Relaxed point defects in In2S3 (I41/amd)

Each is one defect in a periodic cell, named by the atoms that it adds and removes. Nearby atoms may have rearranged, and its site needn't be the most stable one. Unless it was free, the lattice is the bulk crystal's, which may come from another functional.

Hf in place of one In atom (HfIn31S48, charge +1), loosely relaxed in r2SCAN:
80
Lattice="-7.6751 -7.6751 0 7.6751 -7.6751 0 -3.8375 -3.8375 16.3348" pbc="T T T"
S -1.826 -13.503 0.01
S 1.825 -13.506 0.012
In 0.003 -11.475 0.011
Hf -7.673 -7.675 0
S -1.893 -5.751 0.019
S 1.888 -5.749 0.02
In -3.848 -9.575 1.498
In 3.846 -9.576 1.498
S 0.001 -15.273 2.519
S -0.001 -11.642 2.534
S -0.001 -7.584 2.529
S -0.003 -3.906 2.516
In -1.809 -13.434 2.709
In 1.805 -13.434 2.716
In -1.776 -5.748 2.69
In 1.772 -5.746 2.688
S -3.846 -11.67 2.824
S -3.847 -7.493 2.845
S 3.845 -7.492 2.842
S -3.831 -3.994 2.825
S -2.087 -13.428 5.324
S -5.588 -5.753 5.327
S -2.084 -5.75 5.313
S 2.085 -5.75 5.311
In -3.84 -11.367 5.492
In 3.843 -11.366 5.489
In -3.837 -7.809 5.503
In 3.838 -7.809 5.501
S -5.666 -9.589 5.619
S -2.011 -9.59 5.62
S 2.013 -9.59 5.616
S 5.668 -9.588 5.62
In -0.001 -13.434 6.688
In 0.002 -5.758 6.679
S -3.837 -11.463 8.141
S 3.837 -11.461 8.137
S -3.839 -7.73 8.144
S 3.839 -7.725 8.144
S -7.675 -11.463 8.187
S 0.002 -11.459 8.187
In -5.757 -9.597 8.167
In -1.918 -9.594 8.166
In 1.92 -9.591 8.163
S -7.675 -7.728 8.194
S 0 -7.726 8.189
In -1.918 -1.919 8.166
In -3.837 -5.756 9.644
In -3.84 -13.432 9.652
S -9.504 -9.601 10.711
S -5.851 -9.6 10.714
S -1.825 -9.6 10.713
S 1.827 -9.605 10.711
In -7.675 -11.382 10.829
In -0.002 -11.383 10.828
In -7.681 -7.823 10.843
In 0.004 -7.824 10.84
S -5.923 -13.44 11.021
S -1.756 -13.441 11.021
S 1.75 -13.436 11.004
S -1.751 -5.763 11.007
S -0.009 -15.195 13.507
S -7.686 -11.698 13.488
S 0.005 -11.696 13.488
S 0.005 -7.52 13.506
In -5.613 -13.443 13.645
In -2.066 -13.444 13.642
In -5.645 -5.752 13.616
In -2.035 -5.757 13.619
S -3.839 -15.285 13.816
S -3.84 -11.606 13.798
S -3.843 -7.55 13.796
S -3.84 -3.916 13.813
In -7.685 -9.615 14.831
In 0.006 -9.615 14.835
S -5.729 -13.438 16.313
S -1.946 -13.437 16.312
In -3.838 -11.512 16.331
In -3.845 -7.709 16.321
S -5.665 -5.684 16.318
S -2.014 -5.684 16.322

Hf in place of one In atom (HfIn31S48, charge -1), loosely relaxed in r2SCAN:
80
Lattice="-7.6751 -7.6751 0 7.6751 -7.6751 0 -3.8375 -3.8375 16.3348" pbc="T T T"
S -1.823 -13.508 0.009
S 1.81 -13.516 0.046
In 0.004 -11.486 0.01
In 0.008 -7.685 0.004
S -1.886 -5.759 0.018
Hf 0.002 -0.007 -0.001
S 1.883 -5.761 0.062
In -3.816 -9.587 1.515
In 3.887 -9.588 1.523
S -0.029 -15.317 2.537
S -0.021 -11.652 2.546
S -0.031 -3.902 2.528
S -0.027 -7.598 2.551
In -1.819 -13.457 2.705
In 1.771 -13.467 2.734
In -1.796 -5.754 2.682
In 1.745 -5.747 2.722
S -3.858 -11.705 2.829
S -3.862 -7.481 2.844
S 3.824 -7.47 2.842
S -3.856 -4.044 2.826
S -2.071 -13.434 5.344
S -5.594 -5.764 5.348
S -2.068 -5.753 5.333
S 2.081 -5.751 5.341
In -3.826 -11.369 5.46
In 3.85 -11.372 5.45
In -3.826 -7.81 5.478
In 3.845 -7.81 5.472
S -5.658 -9.59 5.612
S -2.003 -9.589 5.597
S 2.017 -9.592 5.609
S 5.67 -9.59 5.593
In 0.007 -13.446 6.716
In 0.007 -5.765 6.71
S 3.847 -11.45 8.111
S -3.825 -11.449 8.119
S -3.829 -7.748 8.129
S 3.847 -7.75 8.124
S -7.675 -11.454 8.204
S 0 -11.453 8.2
In -5.752 -9.603 8.165
In -1.914 -9.596 8.168
In 1.922 -9.601 8.161
S -7.674 -7.752 8.216
S 0.002 -7.748 8.21
In -1.914 -1.927 8.165
In -3.834 -13.435 9.617
In -3.832 -5.753 9.613
S -9.496 -9.609 10.736
S -5.844 -9.609 10.719
S -1.82 -9.607 10.737
S 1.834 -9.612 10.715
In -7.673 -11.393 10.859
In 0.001 -11.392 10.852
In -7.675 -7.829 10.877
In 0.008 -7.831 10.872
S -5.905 -13.449 10.993
S -1.759 -13.448 10.995
S 1.769 -13.437 10.983
S -1.756 -5.768 10.988
S 0.031 -15.157 13.503
S -7.655 -11.732 13.489
S 0.037 -11.725 13.485
S 0.031 -7.496 13.503
In -5.576 -13.449 13.617
In -2.03 -13.449 13.645
In -2.008 -5.751 13.628
In -5.596 -5.739 13.598
S -3.801 -15.295 13.801
S -3.798 -11.606 13.79
S -3.804 -7.558 13.783
S -3.799 -3.889 13.796
In -7.716 -9.612 14.808
In -0.018 -9.617 14.813
S -5.711 -13.442 16.276
S -1.941 -13.444 16.313
In -3.836 -7.721 16.32
S -5.641 -5.687 16.289
S -2.007 -5.694 16.325

Hf in place of one In atom (HfIn31S48, atomic moments summing to 0.7 μB), loosely relaxed in r2SCAN:
80
Lattice="-7.6751 -7.6751 0 7.6751 -7.6751 0 -3.8375 -3.8375 16.3348" pbc="T T T"
S -1.827 -13.503 0.012
S 1.818 -13.51 0.022
In -0.002 -11.48 0.013
S -1.888 -5.75 0.026
S 1.885 -5.751 0.038
Hf 0.001 0 -0.001
In -3.838 -9.576 1.508
In 3.854 -9.578 1.508
S -0.01 -15.293 2.526
S -0.007 -11.638 2.543
S -0.013 -7.583 2.536
S -0.011 -3.907 2.518
In -1.808 -13.44 2.709
In 1.789 -13.445 2.718
In -1.787 -5.746 2.692
In 1.766 -5.746 2.702
S -3.849 -11.685 2.825
S -3.855 -7.481 2.843
S 3.84 -7.477 2.841
S -3.844 -4.016 2.824
S -2.081 -13.428 5.335
S -5.596 -5.754 5.335
S -2.078 -5.749 5.328
S 2.079 -5.748 5.327
In -3.84 -11.367 5.475
In 3.845 -11.368 5.47
In -3.837 -7.805 5.488
In 3.838 -7.806 5.484
S -5.665 -9.586 5.617
S -2.014 -9.587 5.611
S 2.014 -9.59 5.614
S 5.666 -9.587 5.611
In 0 -13.436 6.702
In 0.002 -5.759 6.698
S -3.836 -11.453 8.129
S 3.84 -11.453 8.124
S -3.836 -7.736 8.135
S 3.838 -7.735 8.132
S -7.677 -11.455 8.199
S -0.001 -11.454 8.195
In -5.758 -9.596 8.167
In -1.918 -9.594 8.166
In 1.918 -9.594 8.164
S -7.676 -7.735 8.207
S -0.002 -7.736 8.202
In -1.918 -1.918 8.166
In -3.84 -13.431 9.633
In -3.839 -5.752 9.628
S -9.502 -9.603 10.721
S -5.851 -9.601 10.717
S -1.824 -9.601 10.722
S 1.827 -9.604 10.714
In -7.676 -11.385 10.846
In -0.002 -11.385 10.842
In -7.681 -7.822 10.861
In 0.003 -7.823 10.858
S -5.917 -13.441 11.004
S -1.761 -13.441 11.005
S 1.757 -13.435 10.996
S -1.759 -5.762 10.996
S 0.004 -15.174 13.506
S -7.68 -11.712 13.49
S 0.014 -11.708 13.487
S 0.008 -7.505 13.505
In -5.608 -13.443 13.63
In -2.055 -13.446 13.639
In -5.63 -5.743 13.615
In -2.033 -5.75 13.621
S -3.831 -15.283 13.812
S -3.829 -11.607 13.792
S -3.835 -7.551 13.786
S -3.83 -3.897 13.806
In -7.694 -9.611 14.823
In -0.001 -9.613 14.824
S -5.724 -13.437 16.294
S -1.951 -13.44 16.307
In -3.837 -11.513 16.331
In -3.84 -7.707 16.317
S -5.657 -5.679 16.311
S -2.012 -5.684 16.32

Hf in place of one In atom (HfIn31S48, charge +1), relaxed in HSE06:
80
Lattice="-7.6751 -7.6751 0 7.6751 -7.6751 0 -3.8375 -3.8375 16.3348" pbc="T T T"
S -1.866 -13.431 0.023
S 1.879 -13.431 0.034
In 0.009 -11.515 0.005
In -0.002 -7.678 0.005
S -1.875 -5.753 0.033
S 1.866 -5.756 0.02
In -0.005 -3.837 0
In 0 -0.003 0.006
In -3.837 -9.581 1.484
In 3.835 -9.579 1.492
S -0.013 -15.25 2.541
S 0.024 -11.62 2.54
S 0.01 -7.571 2.541
S -0.017 -3.94 2.536
In 1.773 -13.454 2.677
In -1.777 -13.414 2.666
In -1.771 -5.769 2.676
In 1.778 -5.74 2.664
S -3.837 -11.669 2.855
S -3.836 -7.482 2.865
S 3.837 -7.497 2.861
S -3.835 -3.942 2.959
S -2.076 -13.437 5.315
S 2.075 -5.761 5.314
S -5.548 -5.698 5.344
S -2.127 -5.698 5.343
In -3.838 -11.373 5.48
Hf 3.84 -11.297 5.528
In -3.839 -7.823 5.488
In 3.836 -7.776 5.453
S -5.659 -9.593 5.636
S -2.019 -9.593 5.638
S 2.027 -9.647 5.586
S 5.648 -9.645 5.589
In 0.012 -13.427 6.674
In -0.013 -5.75 6.674
S -3.84 -11.489 8.127
S 3.836 -11.512 8.083
S 3.837 -7.781 8.083
S -3.839 -7.741 8.13
S -7.696 -11.456 8.182
S 0.02 -11.456 8.179
In -9.571 -9.595 8.178
In -5.756 -9.606 8.161
In -1.923 -9.608 8.162
In 1.892 -9.591 8.174
S -7.685 -7.73 8.17
S 0.007 -7.729 8.169
In -3.837 -13.459 9.635
In -3.837 -5.807 9.663
S -9.504 -9.605 10.69
S -5.865 -9.596 10.68
S -1.807 -9.597 10.679
S 1.829 -9.603 10.688
In 0.002 -11.381 10.848
In -7.682 -7.816 10.845
In 0.007 -7.816 10.845
In -7.673 -11.38 10.851
S -5.921 -13.446 10.998
S -1.754 -13.445 10.997
S 1.751 -13.433 11.005
S -1.75 -5.758 11.005
S 0.001 -15.187 13.476
S -7.674 -11.685 13.478
S -0.001 -11.682 13.477
S -0.001 -7.51 13.477
In -5.62 -13.439 13.662
In -2.053 -13.435 13.659
In -5.622 -5.753 13.664
In -2.058 -5.757 13.663
S -3.834 -15.246 13.813
S -3.839 -11.627 13.811
S -3.842 -7.568 13.808
S -3.838 -3.942 13.813
In -7.673 -9.596 14.846
In 0.001 -9.594 14.849
S -5.701 -13.433 16.324
S -1.965 -13.432 16.323
S -5.713 -5.758 16.325
S -1.972 -5.755 16.324

Hf in place of one In atom (HfIn31S48, atomic moments summing to 0.7 μB), loosely relaxed in HSE06:
80
Lattice="-7.6751 -7.6751 0 7.6751 -7.6751 0 -3.8375 -3.8375 16.3348" pbc="T T T"
S -1.864 -13.431 0.033
In 0.007 -11.513 0.007
In -7.671 -7.674 0.014
In -0.004 -7.676 0.012
S -1.879 -5.751 0.042
S 1.857 -5.752 0.042
In -0.008 -3.838 0.004
S 1.875 -13.424 0.053
In -3.832 -9.58 1.493
In 3.844 -9.579 1.493
S 0.009 -11.605 2.547
S -0.028 -3.927 2.545
S -0.022 -15.256 2.553
S 0.001 -7.574 2.552
In -1.78 -13.41 2.669
In 1.757 -13.448 2.686
In -1.775 -5.764 2.677
In 1.764 -5.732 2.678
S -3.843 -11.677 2.856
S -3.844 -7.472 2.862
S 3.834 -7.489 2.856
S -3.846 -3.957 2.938
S -2.071 -13.437 5.318
S 2.072 -5.757 5.319
S -5.553 -5.715 5.338
S -2.117 -5.718 5.344
In 3.843 -7.783 5.433
In -3.834 -11.371 5.476
Hf 3.843 -11.305 5.519
In -3.835 -7.834 5.475
S 2.026 -9.65 5.579
S 5.658 -9.654 5.566
S -5.662 -9.597 5.626
S -2.01 -9.597 5.619
In 0.017 -13.423 6.679
In -0.01 -5.745 6.679
S -3.835 -11.477 8.118
S 3.836 -11.496 8.085
S -3.834 -7.758 8.115
S 3.843 -7.799 8.057
S -7.698 -11.444 8.185
S 0.024 -11.444 8.184
In -9.571 -9.601 8.18
In -5.753 -9.606 8.156
In -1.921 -9.609 8.155
In 1.894 -9.588 8.179
S -7.683 -7.74 8.163
S 0.005 -7.736 8.162
In -3.84 -13.469 9.619
In -3.839 -5.817 9.653
S -9.503 -9.601 10.699
S -5.868 -9.591 10.679
S -1.806 -9.592 10.682
S 1.829 -9.598 10.694
In -7.685 -7.811 10.847
In 0.005 -7.81 10.849
In -7.673 -11.377 10.865
In -0.001 -11.376 10.86
S -5.922 -13.444 10.999
S -1.754 -13.444 10.992
S 1.751 -13.429 11.001
S -1.753 -5.757 11.001
S 0.002 -15.177 13.476
S -7.668 -11.695 13.482
S 0.002 -11.691 13.48
S 0.006 -7.502 13.48
In -5.609 -13.441 13.656
In -2.049 -13.435 13.659
In -5.618 -5.756 13.655
In -2.05 -5.758 13.664
S -3.824 -15.255 13.813
S -3.83 -11.618 13.817
S -3.835 -7.57 13.811
S -3.832 -3.942 13.819
In -7.684 -9.596 14.839
In -0.01 -9.594 14.847
S -5.7 -13.433 16.323
S -1.966 -13.433 16.331
S -5.706 -5.756 16.32
S -1.974 -5.756 16.33

Zr in place of one In atom (In31S48Zr, charge +1), loosely relaxed in r2SCAN:
80
Lattice="-7.6751 -7.6751 0 7.6751 -7.6751 0 -3.8375 -3.8375 16.3348" pbc="T T T"
S -1.862 -13.432 0.029
S 1.879 -13.43 0.042
In 0.01 -11.514 0.002
In -7.671 -7.677 0.006
In -0.004 -7.676 0.005
S -1.876 -5.751 0.038
S 1.865 -5.757 0.026
In -3.836 -9.585 1.477
In 3.836 -9.581 1.473
S -0.016 -15.269 2.558
S 0.021 -11.604 2.553
S 0.013 -7.591 2.558
S -0.016 -3.923 2.551
In 1.765 -13.459 2.688
In -1.775 -13.415 2.674
In -1.766 -5.772 2.683
In 1.773 -5.74 2.672
S -3.838 -11.671 2.844
S -3.837 -7.49 2.853
S 3.836 -7.5 2.851
S -3.835 -3.955 2.909
S -2.073 -13.425 5.32
S -5.565 -5.733 5.34
S -2.11 -5.731 5.338
S 2.071 -5.747 5.319
In 3.835 -7.75 5.447
In -3.836 -11.366 5.47
Zr 3.84 -11.275 5.507
In -3.838 -7.826 5.479
S -5.674 -9.592 5.62
S -2.001 -9.591 5.621
S 2.003 -9.61 5.574
S 5.671 -9.609 5.577
In 0.013 -13.435 6.676
In -0.013 -5.759 6.675
S -3.841 -11.489 8.117
S 3.838 -11.492 8.098
S 3.837 -7.787 8.081
S -3.841 -7.741 8.13
S -7.698 -11.454 8.183
S 0.02 -11.454 8.182
In -9.565 -9.592 8.199
In -5.757 -9.606 8.16
In -1.927 -9.607 8.161
In 1.886 -9.59 8.192
S -7.68 -7.733 8.183
S 0.001 -7.734 8.18
In -3.838 -13.457 9.628
In -3.837 -5.804 9.666
S -9.512 -9.607 10.722
S -5.852 -9.599 10.696
S -1.822 -9.599 10.695
S 1.838 -9.605 10.717
In -7.669 -11.383 10.859
In -0.003 -11.383 10.856
In -7.679 -7.819 10.857
In 0.004 -7.818 10.857
S -5.917 -13.45 10.992
S -1.757 -13.449 10.99
S 1.751 -13.433 10.999
S -1.751 -5.758 11.002
S 0.001 -15.188 13.487
S -7.671 -11.685 13.487
S -0.003 -11.683 13.485
S 0.001 -7.512 13.488
In -2.059 -13.437 13.649
In -5.613 -13.44 13.654
In -5.616 -5.754 13.653
In -2.059 -5.756 13.657
S -3.834 -15.268 13.793
S -3.839 -11.607 13.795
S -3.84 -7.586 13.79
S -3.836 -3.924 13.796
In -7.674 -9.598 14.851
In 0.002 -9.596 14.854
S -5.7 -13.435 16.318
S -1.969 -13.43 16.314
In -3.842 -7.676 16.333
S -5.708 -5.757 16.313
S -1.972 -5.758 16.319

Zr in place of one In atom (In31S48Zr, charge -1), loosely relaxed in r2SCAN:
80
Lattice="-7.6751 -7.6751 0 7.6751 -7.6751 0 -3.8375 -3.8375 16.3348" pbc="T T T"
Zr -0.012 -15.32 0
S -1.852 -13.453 0.007
S 1.817 -13.463 0.048
In -0.002 -11.456 0.023
In -0.002 -7.652 0.005
S -1.883 -5.739 0.029
In 0.004 -3.849 0.006
S 1.843 -1.859 0
S 1.869 -5.741 0.079
In -3.81 -9.577 1.519
In 3.875 -9.581 1.53
S -0.041 -15.313 2.589
S -0.035 -11.635 2.564
S -0.042 -7.576 2.559
S -0.037 -3.891 2.552
In 1.748 -13.461 2.737
In -1.823 -13.449 2.705
In -1.811 -5.735 2.69
In 1.736 -5.736 2.737
S -3.863 -11.69 2.84
S -3.875 -4.031 2.841
S -3.874 -7.469 2.852
S 3.816 -7.459 2.853
S -2.08 -13.421 5.349
S -2.077 -5.74 5.343
S -5.599 -5.751 5.353
S 2.075 -5.741 5.352
In -3.833 -11.356 5.465
In 3.844 -11.36 5.461
In -3.832 -7.798 5.484
In 3.843 -7.801 5.48
S -5.665 -9.578 5.623
S -2.008 -9.579 5.603
S 2.011 -9.581 5.621
S 5.669 -9.581 5.604
In 0 -13.436 6.716
In -0.001 -5.754 6.715
S -3.828 -11.438 8.125
S 3.844 -11.439 8.122
S -3.83 -7.735 8.137
S 3.846 -7.736 8.134
S -7.677 -11.444 8.211
S -0.002 -11.444 8.203
In -9.59 -9.589 8.173
In -5.754 -9.589 8.173
In -1.915 -9.588 8.17
In 1.921 -9.587 8.171
S -7.677 -7.736 8.219
S -0.004 -7.735 8.216
In -3.834 -13.422 9.625
In -3.834 -5.743 9.623
S -9.496 -9.597 10.741
S -5.844 -9.596 10.723
S -1.828 -9.598 10.738
S 1.828 -9.597 10.721
In -7.672 -11.38 10.866
In -0.004 -11.38 10.857
In -7.675 -7.815 10.883
In -0.004 -7.819 10.877
S -5.908 -13.437 10.991
S -1.76 -13.434 11.001
S 1.767 -13.425 10.991
S -1.757 -5.757 10.993
S 0.033 -15.136 13.503
S -7.649 -11.712 13.494
S 0.036 -11.706 13.491
S 0.03 -7.477 13.502
In -5.573 -13.428 13.611
In -5.591 -5.718 13.608
In -2.004 -5.733 13.64
In -2.027 -13.428 13.658
S -3.801 -15.27 13.809
S -3.799 -11.584 13.789
S -3.803 -7.533 13.794
S -3.791 -3.869 13.759
In -7.715 -9.589 14.816
In -0.042 -9.594 14.819
S -5.71 -13.412 16.275
S -1.954 -13.416 16.324
S -5.656 -5.691 16.305

Zr in place of one In atom (In31S48Zr, atomic moments summing to 0.7 μB), loosely relaxed in r2SCAN:
80
Lattice="-7.6751 -7.6751 0 7.6751 -7.6751 0 -3.8375 -3.8375 16.3348" pbc="T T T"
S -1.839 -13.465 0.012
S 1.826 -13.474 0.016
In -0.004 -11.48 0.008
S -1.876 -5.756 0.024
S 1.875 -5.758 0.035
Zr 0.001 0 -0.002
In -3.839 -9.583 1.496
In 3.851 -9.586 1.495
S -0.006 -11.641 2.545
S -0.01 -7.58 2.541
S -0.007 -3.914 2.53
S -0.009 -15.302 2.581
In -1.801 -13.45 2.702
In 1.783 -13.455 2.707
In -1.787 -5.746 2.689
In 1.77 -5.746 2.698
S -3.841 -11.686 2.832
S -3.851 -7.488 2.844
S 3.838 -7.485 2.842
S -3.851 -4.016 2.831
S -2.084 -13.429 5.332
S -5.592 -5.753 5.332
S -2.079 -5.748 5.326
S 2.079 -5.748 5.327
In -3.841 -11.367 5.476
In 3.844 -11.367 5.473
In -3.84 -7.803 5.489
In 3.838 -7.806 5.484
S -5.665 -9.587 5.622
S -2.016 -9.586 5.614
S 2.012 -9.589 5.615
S 5.667 -9.586 5.614
In 0 -13.437 6.692
In 0.001 -5.76 6.694
S -3.838 -11.455 8.131
S 3.84 -11.459 8.129
S -3.836 -7.732 8.139
S 3.838 -7.731 8.135
S -7.677 -11.459 8.197
S 0 -11.459 8.192
In -5.758 -9.594 8.169
In -1.918 -9.595 8.165
In 1.92 -9.596 8.161
S -7.678 -7.731 8.203
S 0 -7.735 8.2
In -1.919 -1.919 8.165
In -3.839 -13.43 9.638
In -3.839 -5.753 9.639
S -9.503 -9.604 10.716
S -5.85 -9.603 10.715
S -1.823 -9.603 10.717
S 1.826 -9.604 10.709
In -7.676 -11.386 10.847
In -0.001 -11.387 10.841
In -7.679 -7.823 10.859
In 0.002 -7.823 10.857
S -5.917 -13.442 11.005
S -1.76 -13.442 11.007
S 1.754 -13.436 10.999
S -1.756 -5.763 11
S 0.01 -15.172 13.5
S -7.677 -11.705 13.489
S 0.01 -11.7 13.487
S 0.001 -7.504 13.5
In -5.611 -13.441 13.634
In -2.055 -13.445 13.641
In -5.624 -5.732 13.625
In -2.04 -5.74 13.629
S -3.83 -3.888 13.75
S -3.835 -15.275 13.8
S -3.83 -11.608 13.787
S -3.835 -7.547 13.786
In -7.69 -9.603 14.836
In -0.001 -9.607 14.836
S -5.715 -13.43 16.297
S -1.963 -13.434 16.307
In -3.837 -11.514 16.331
In -3.838 -7.707 16.322
S -5.666 -5.715 16.315
S -2 -5.722 16.321

Zr in place of one In atom (In31S48Zr, charge +1), relaxed in HSE06:
80
Lattice="-7.6751 -7.6751 0 7.6751 -7.6751 0 -3.8375 -3.8375 16.3348" pbc="T T T"
S -1.866 -13.432 0.022
S 1.877 -13.433 0.033
In 0.009 -11.515 0.003
In -0.001 -7.678 0.001
S -1.874 -5.756 0.031
S 1.866 -5.757 0.019
In -0.005 -3.839 -0.001
In 0 -0.003 0.003
In -3.837 -9.583 1.482
In 3.836 -9.579 1.484
S -0.017 -15.253 2.538
S 0.023 -11.625 2.538
S 0.016 -7.575 2.537
S -0.017 -3.944 2.535
In 1.771 -13.461 2.677
In -1.78 -13.416 2.664
In -1.768 -5.777 2.675
In 1.78 -5.741 2.661
S -3.837 -11.67 2.854
S -3.836 -7.485 2.864
S 3.837 -7.499 2.86
S -3.835 -3.949 2.934
S -2.075 -13.431 5.316
S 2.074 -5.754 5.314
S -5.556 -5.711 5.339
S -2.118 -5.71 5.337
In -3.837 -11.37 5.479
Zr 3.84 -11.269 5.518
In -3.839 -7.82 5.489
In 3.835 -7.759 5.457
S -5.659 -9.593 5.637
S -2.018 -9.591 5.639
S 2.012 -9.622 5.587
S 5.661 -9.62 5.589
In 0.013 -13.431 6.675
In -0.014 -5.755 6.674
S -3.839 -11.49 8.127
S 3.836 -11.505 8.095
S 3.837 -7.782 8.086
S -3.839 -7.738 8.132
S -7.698 -11.456 8.18
S 0.022 -11.456 8.179
In -9.57 -9.594 8.189
In -5.755 -9.607 8.161
In -1.924 -9.607 8.163
In 1.891 -9.591 8.185
S -7.685 -7.731 8.176
S 0.008 -7.73 8.175
In -3.838 -13.457 9.638
In -3.836 -5.806 9.667
S -9.501 -9.605 10.699
S -5.863 -9.599 10.681
S -1.809 -9.6 10.68
S 1.826 -9.604 10.697
In -0.001 -11.383 10.849
In -7.671 -11.382 10.851
In -7.678 -7.819 10.851
In 0.004 -7.817 10.85
S -5.921 -13.447 10.999
S -1.753 -13.447 10.997
S 1.75 -13.434 11.006
S -1.749 -5.758 11.007
S 0.001 -15.188 13.479
S -7.673 -11.686 13.479
S -0.003 -11.683 13.477
S -0.001 -7.511 13.479
In -5.619 -13.44 13.663
In -2.055 -13.436 13.657
In -5.622 -5.754 13.663
In -2.057 -5.757 13.665
S -3.834 -15.248 13.81
S -3.839 -11.626 13.807
S -3.842 -7.567 13.807
S -3.838 -3.943 13.81
In -7.674 -9.599 14.847
In 0.001 -9.595 14.848
S -5.701 -13.434 16.324
S -1.966 -13.432 16.319
S -5.71 -5.758 16.321
S -1.973 -5.756 16.323

Zr in place of one In atom (In31S48Zr, atomic moments summing to 0.7 μB), loosely relaxed in HSE06:
80
Lattice="-7.6751 -7.6751 0 7.6751 -7.6751 0 -3.8375 -3.8375 16.3348" pbc="T T T"
S -1.866 -13.432 0.031
S 1.873 -13.426 0.048
In 0.006 -11.516 0.007
In -7.672 -7.674 0.012
In -0.003 -7.676 0.01
S -1.877 -5.756 0.041
S 1.858 -5.752 0.038
In -0.009 -3.84 0.004
In -3.833 -9.583 1.49
In 3.841 -9.577 1.484
S -0.023 -15.261 2.549
S 0.01 -11.607 2.544
S 0.006 -7.577 2.548
S -0.025 -3.932 2.542
In 1.754 -13.454 2.683
In -1.778 -13.412 2.667
In -1.771 -5.772 2.679
In 1.768 -5.734 2.674
S 3.835 -7.489 2.85
S -3.84 -11.677 2.854
S -3.843 -7.478 2.856
S -3.848 -3.966 2.903
S -2.07 -13.425 5.316
S -5.563 -5.731 5.329
S -2.104 -5.735 5.337
S 2.072 -5.745 5.316
In 3.841 -7.764 5.437
In -3.833 -11.366 5.477
Zr 3.84 -11.29 5.501
In -3.834 -7.831 5.476
S -5.661 -9.596 5.628
S -2.008 -9.596 5.623
S 2.018 -9.624 5.584
S 5.661 -9.629 5.572
In 0.018 -13.428 6.677
In -0.009 -5.75 6.678
S -3.834 -11.476 8.121
S 3.836 -11.492 8.101
S -3.833 -7.755 8.119
S 3.843 -7.796 8.064
S -7.698 -11.447 8.184
S 0.026 -11.446 8.183
In -9.572 -9.6 8.192
In -5.753 -9.606 8.157
In -1.92 -9.607 8.158
In 1.896 -9.589 8.193
S -7.682 -7.738 8.169
S 0.005 -7.734 8.169
In -3.841 -13.467 9.625
In -3.839 -5.816 9.659
S -9.501 -9.602 10.709
S -5.865 -9.593 10.68
S -1.81 -9.59 10.684
S 1.828 -9.598 10.706
In -7.672 -11.379 10.864
In -0.004 -11.376 10.859
In -7.682 -7.813 10.85
In 0.003 -7.811 10.853
S -5.925 -13.443 11.003
S -1.751 -13.444 10.995
S 1.75 -13.429 11.004
S -1.753 -5.758 11.004
S 0.004 -15.18 13.479
S -7.67 -11.695 13.483
S 0.001 -11.691 13.48
S 0.003 -7.504 13.482
In -5.613 -13.442 13.657
In -2.049 -13.437 13.656
In -5.619 -5.757 13.655
In -2.051 -5.759 13.665
S -3.827 -15.253 13.813
S -3.832 -11.623 13.816
S -3.835 -7.572 13.811
S -3.833 -3.943 13.818
In -7.681 -9.598 14.841
In -0.008 -9.597 14.846
S -5.699 -13.434 16.322
S -1.969 -13.435 16.325
S -5.706 -5.756 16.319
S -1.976 -5.758 16.329

Ge in place of one In atom (GeIn31S48, charge -1), loosely relaxed in r2SCAN:
80
Lattice="-7.6751 -7.6751 0 7.6751 -7.6751 0 -3.8375 -3.8375 16.3348" pbc="T T T"
In -0.008 -15.33 0.012
In 0.009 -11.521 0.024
S -1.868 -5.744 0.007
S -1.871 -13.427 0.077
S 1.869 -13.432 0.083
In -3.833 -9.575 1.465
In 3.836 -9.572 1.469
S 0.004 -7.565 2.534
S 0.003 -3.911 2.52
S 0 -15.254 2.594
S 0.005 -11.599 2.561
In -1.782 -5.739 2.672
In 1.791 -5.739 2.662
In -1.799 -13.401 2.798
In 1.805 -13.407 2.796
S -3.863 -11.641 2.837
S -3.816 -7.505 2.816
S 3.823 -7.503 2.818
S -3.805 -3.966 2.834
S -5.594 -5.787 5.348
S -2.039 -5.708 5.315
S 2.04 -5.707 5.313
S -2.083 -13.459 5.351
In -3.753 -11.489 5.503
In 3.748 -11.491 5.498
In -3.882 -7.708 5.493
In 3.878 -7.706 5.496
S -2.13 -9.547 5.619
S 2.126 -9.548 5.618
Ge -7.683 -7.913 5.598
S -5.744 -9.547 5.651
S 5.737 -9.549 5.657
In 0.002 -5.703 6.716
S -3.885 -11.42 8.146
S 3.876 -11.418 8.143
S -7.68 -7.755 8.114
S -7.678 -11.436 8.244
S -0.007 -11.422 8.171
In 1.831 -9.652 8.183
In -1.841 -9.647 8.185
S -3.819 -7.739 8.156
S -0.004 -7.677 8.185
S 3.812 -7.74 8.156
In -1.903 -17.21 8.268
In -5.781 -9.536 8.263
In -3.83 -13.428 9.627
In -3.847 -5.751 9.626
In -0.007 -11.297 10.716
S -9.514 -9.568 10.805
S -5.836 -9.566 10.802
S -1.867 -9.523 10.759
S 1.859 -9.527 10.758
In -0.003 -7.796 10.842
In -7.673 -11.344 10.893
In -7.675 -7.792 10.859
S -5.917 -13.404 11.018
S -1.749 -13.414 10.995
S 1.744 -13.409 10.988
S -1.757 -5.723 11.013
S -0.002 -11.652 13.443
S -0.001 -15.163 13.509
S -7.674 -11.668 13.521
S 0.003 -7.496 13.507
In -5.609 -13.462 13.649
In -2.048 -13.422 13.636
In -5.627 -5.698 13.625
In -2.059 -5.724 13.645
S -3.818 -15.273 13.809
S -3.845 -11.609 13.785
S -3.85 -7.543 13.778
S -3.832 -3.887 13.795
In 0.032 -9.603 14.848
In -7.706 -9.575 14.869
S -5.693 -13.432 16.307
S -1.972 -13.426 16.302
In -3.834 -11.506 16.326
S -1.967 -9.582 16.332
In -3.842 -7.665 16.312
S -5.701 -5.731 16.298
S -1.982 -5.734 16.306
